Relaxed structures: Immm CsO(011) on Fm-3m LiCl(100)

5 cells of CsO(011) on 8 of LiCl(100), with [31-1] along [01-3]; the film is strained by +2.2% and −4.0% in the plane and +2.3% along its normal. The learned potential PET-MAD placed the film on the substrate, for up to three pairs of terminations. DFT then relaxed up to 6 Å on each side of the interface, with the rest of the substrate held and the rest of the film rigid, and the same atoms of each slab alone.

The interface (64 Cl, 40 Cs, 64 Li and 40 O atoms), relaxed in r2SCAN+rVV10:
208
Lattice="3.5939 7.1879 0 -10.7818 7.1879 0 0 0 53.76" pbc="T T F"
Cl -3.591 3.591 7.441
Cl 0.003 3.591 7.441
Cl -10.779 7.185 7.441
Cl -7.185 7.185 7.441
Cl -3.591 7.185 7.441
Cl 0.003 7.185 7.441
Cl -7.185 10.779 7.441
Cl -3.591 10.779 7.441
Li -1.794 1.8 7.617
Li -5.388 5.394 7.617
Li -1.794 5.394 7.617
Li 1.8 5.394 7.617
Li -8.982 8.988 7.617
Li -5.388 8.988 7.617
Li -1.794 8.988 7.617
Li -5.388 12.582 7.617
Cl -1.797 1.795 10.048
Li -3.585 3.6 9.982
Li 0.009 3.6 9.982
Cl -5.391 5.388 10.048
Cl -1.797 5.388 10.048
Cl 1.797 5.388 10.048
Li -10.773 7.194 9.982
Li -7.179 7.194 9.982
Li -3.585 7.194 9.982
Li 0.009 7.194 9.982
Cl -8.985 8.982 10.048
Cl -5.391 8.982 10.048
Cl -1.797 8.982 10.048
Li -7.179 10.788 9.982
Li -3.585 10.788 9.982
Cl -5.391 12.576 10.048
Cl 0 0 12.566
Li -1.797 1.797 12.566
Cl -3.594 3.594 12.566
Cl 0 3.594 12.566
Li -5.391 5.391 12.566
Li -1.797 5.391 12.566
Li 1.797 5.391 12.566
Cl -7.188 7.188 12.566
Cl -3.594 7.188 12.566
Cl 0 7.188 12.566
Li -8.985 8.985 12.566
Li -5.391 8.985 12.566
Li -1.797 8.985 12.566
Cl -7.188 10.782 12.566
Cl -3.594 10.782 12.566
Li -5.391 12.579 12.566
Li 0 0 15.108
Cl -1.797 1.797 15.108
Li -3.594 3.594 15.108
Li 0 3.594 15.108
Cl -5.391 5.391 15.108
Cl -1.797 5.391 15.108
Cl 1.797 5.391 15.108
Li -7.188 7.188 15.108
Li -3.594 7.188 15.108
Li 0 7.188 15.108
Cl -8.985 8.985 15.108
Cl -5.391 8.985 15.108
Cl -1.797 8.985 15.108
Li -7.188 10.782 15.108
Li -3.594 10.782 15.108
Cl -5.391 12.579 15.108
Cl 0 0 17.649
Li -1.797 1.797 17.649
Cl -3.594 3.594 17.649
Cl 0 3.594 17.649
Li -5.391 5.391 17.649
Li -1.797 5.391 17.649
Li 1.797 5.391 17.649
Cl -7.188 7.188 17.649
Cl -3.594 7.188 17.649
Cl 0 7.188 17.649
Li -8.985 8.985 17.649
Li -5.391 8.985 17.649
Li -1.797 8.985 17.649
Cl -7.188 10.782 17.649
Cl -3.594 10.782 17.649
Li -5.391 12.579 17.649
Li 0 0 20.19
Cl -1.797 1.797 20.19
Li -3.594 3.594 20.19
Li 0 3.594 20.19
Cl -5.391 5.391 20.19
Cl -1.797 5.391 20.19
Cl 1.797 5.391 20.19
Li -7.188 7.188 20.19
Li -3.594 7.188 20.19
Li 0 7.188 20.19
Cl -8.985 8.985 20.19
Cl -5.391 8.985 20.19
Cl -1.797 8.985 20.19
Li -7.188 10.782 20.19
Li -3.594 10.782 20.19
Cl -5.391 12.579 20.19
Cl -3.588 3.596 22.739
Cl 0.002 3.599 22.741
Cl -10.777 7.193 22.73
Cl -7.189 7.187 22.73
Cl -3.596 7.185 22.736
Cl 0.006 7.195 22.745
Cl -7.182 10.784 22.724
Cl -3.601 10.779 22.734
Li -1.793 1.805 22.784
Li -5.393 5.383 22.772
Li -1.791 5.396 22.78
Li 1.795 5.401 22.773
Li -8.985 8.993 22.765
Li -5.389 8.977 22.773
Li -1.796 8.984 22.771
Li -5.386 12.579 22.767
Li -10.742 7.205 25.15
Li -7.167 10.803 25.131
Li -3.607 3.593 25.176
Li 0.038 3.61 25.189
Li -7.201 7.192 25.154
Li -3.626 7.157 25.171
Li 0.013 7.209 25.201
Li -3.626 10.755 25.173
Cl -5.401 5.381 25.326
Cl 1.816 5.401 25.328
Cl -8.975 8.994 25.323
Cl -1.801 8.992 25.314
Cl -1.779 1.808 25.37
Cl -1.793 5.407 25.35
Cl -5.403 8.971 25.36
Cl -5.386 12.578 25.355
Cs -7.573 9.659 28.745
Cs -1.837 3.903 28.769
Cs -6.869 5.352 28.762
Cs 2.482 6.786 28.75
Cs -2.56 8.222 28.786
O 0.973 4.33 29.536
O -9.076 7.217 29.533
O 0.252 8.635 29.549
O -4.762 10.091 29.547
O -4.052 5.766 29.553
O -2.245 1.618 30.544
O 2.074 4.508 30.524
O -7.987 7.399 30.531
O -2.965 5.937 30.56
O -3.679 10.271 30.555
Cs 0.558 2.053 31.271
Cs -4.476 3.486 31.285
Cs -0.162 6.357 31.28
Cs -5.198 7.804 31.282
Cs -5.916 12.123 31.272
Cs -2.247 1.655 33.784
Cs 2.065 4.53 33.784
Cs -2.966 5.968 33.784
Cs -7.998 7.405 33.784
Cs -3.685 10.28 33.784
O 0.607 2.106 34.461
O -4.424 3.543 34.461
O -0.112 6.418 34.461
O -5.143 7.856 34.461
O -5.862 12.169 34.461
O -3.436 3.697 35.584
O 0.877 6.572 35.584
O -4.155 8.01 35.584
O -9.186 9.447 35.584
O -4.874 12.322 35.584
Cs -0.583 4.139 36.263
Cs -5.615 5.577 36.263
Cs -1.302 8.452 36.263
Cs -6.333 9.89 36.263
Cs -7.052 14.202 36.263
Cs -3.344 3.698 38.751
Cs 0.969 6.573 38.751
Cs -4.063 8.011 38.751
Cs -9.094 9.448 38.751
Cs -4.781 12.323 38.751
O -0.489 4.149 39.428
O -5.521 5.586 39.428
O -1.208 8.461 39.428
O -6.24 9.899 39.428
O -6.958 14.212 39.428
O 0.499 4.302 40.551
O -4.532 5.74 40.551
O -9.564 7.177 40.551
O -0.22 8.615 40.551
O -5.251 10.053 40.551
Cs -0.961 1.87 41.23
Cs -1.68 6.182 41.23
Cs -6.711 7.62 41.23
Cs -2.398 10.495 41.23
Cs -7.43 11.933 41.23
Cs 0.566 4.328 43.743
Cs -4.466 5.766 43.743
Cs -9.497 7.203 43.743
Cs -0.153 8.641 43.743
Cs -5.185 10.079 43.743
O -0.922 1.871 44.437
O -1.641 6.184 44.437
O -6.672 7.621 44.437
O -2.359 10.497 44.437
O -7.391 11.934 44.437
O 0.121 2.046 45.504
O -4.91 3.483 45.504
O -0.597 6.359 45.504
O -5.629 7.796 45.504
O -6.348 12.109 45.504
Cs -2.045 3.917 46.286
Cs -7.076 5.354 46.286
Cs 2.268 6.792 46.286
Cs -2.763 8.23 46.286
Cs -7.795 9.667 46.286

The strained slab of Immm CsO(011) alone (40 Cs and 40 O atoms), relaxed in r2SCAN+rVV10:
80
Lattice="3.5939 7.1879 0 -10.7818 7.1879 0 0 0 30.72" pbc="T T F"
Cs -1.851 3.913 6.604
Cs -6.881 5.351 6.603
Cs 2.462 6.789 6.603
Cs -2.569 8.225 6.604
Cs -7.601 9.663 6.602
O 0.976 4.338 7.376
O -4.056 5.775 7.378
O -9.087 7.213 7.377
O 0.258 8.65 7.379
O -4.774 10.088 7.376
O -2.244 1.639 8.382
O 2.069 4.515 8.379
O -2.963 5.952 8.381
O -7.994 7.39 8.38
O -3.681 10.265 8.38
Cs 0.564 2.06 9.135
Cs -4.468 3.497 9.136
Cs -0.155 6.371 9.135
Cs -5.188 7.811 9.135
Cs -5.906 12.123 9.134
Cs -2.227 1.67 11.641
Cs 2.085 4.545 11.641
Cs -2.946 5.983 11.641
Cs -7.978 7.421 11.641
Cs -3.665 10.296 11.641
O 0.627 2.121 12.318
O -4.404 3.559 12.318
O -0.092 6.434 12.318
O -5.123 7.871 12.318
O -5.842 12.184 12.318
O -3.416 3.712 13.441
O 0.897 6.588 13.441
O -4.135 8.025 13.441
O -9.166 9.463 13.441
O -4.854 12.338 13.441
Cs -0.563 4.155 14.12
Cs -5.594 5.592 14.12
Cs -1.282 8.468 14.12
Cs -6.313 9.905 14.12
Cs -7.032 14.218 14.12
Cs -3.324 3.713 16.608
Cs 0.989 6.588 16.608
Cs -4.042 8.026 16.608
Cs -9.074 9.464 16.608
Cs -4.761 12.339 16.608
O -0.469 4.164 17.285
O -5.501 5.601 17.285
O -10.532 7.039 17.285
O -1.188 8.477 17.285
O -6.22 9.914 17.285
O 0.519 4.318 18.407
O -4.512 5.755 18.407
O -9.544 7.193 18.407
O -0.2 8.63 18.407
O -5.231 10.068 18.407
Cs -0.941 1.885 19.087
Cs -1.66 6.198 19.087
Cs -6.691 7.635 19.087
Cs -2.378 10.511 19.087
Cs -7.41 11.948 19.087
Cs 0.586 4.344 21.6
Cs -4.446 5.781 21.6
Cs -9.477 7.219 21.6
Cs -0.133 8.656 21.6
Cs -5.164 10.094 21.6
O -0.902 1.887 22.294
O -1.62 6.199 22.294
O -6.652 7.637 22.294
O -2.339 10.512 22.294
O -7.371 11.95 22.294
O 0.142 2.061 23.36
O -4.89 3.499 23.36
O -0.577 6.374 23.36
O -5.609 7.812 23.36
O -6.328 12.124 23.36
Cs -2.025 3.932 24.143
Cs -7.056 5.37 24.143
Cs 2.288 6.808 24.143
Cs -2.743 8.245 24.143
Cs -7.775 9.683 24.143
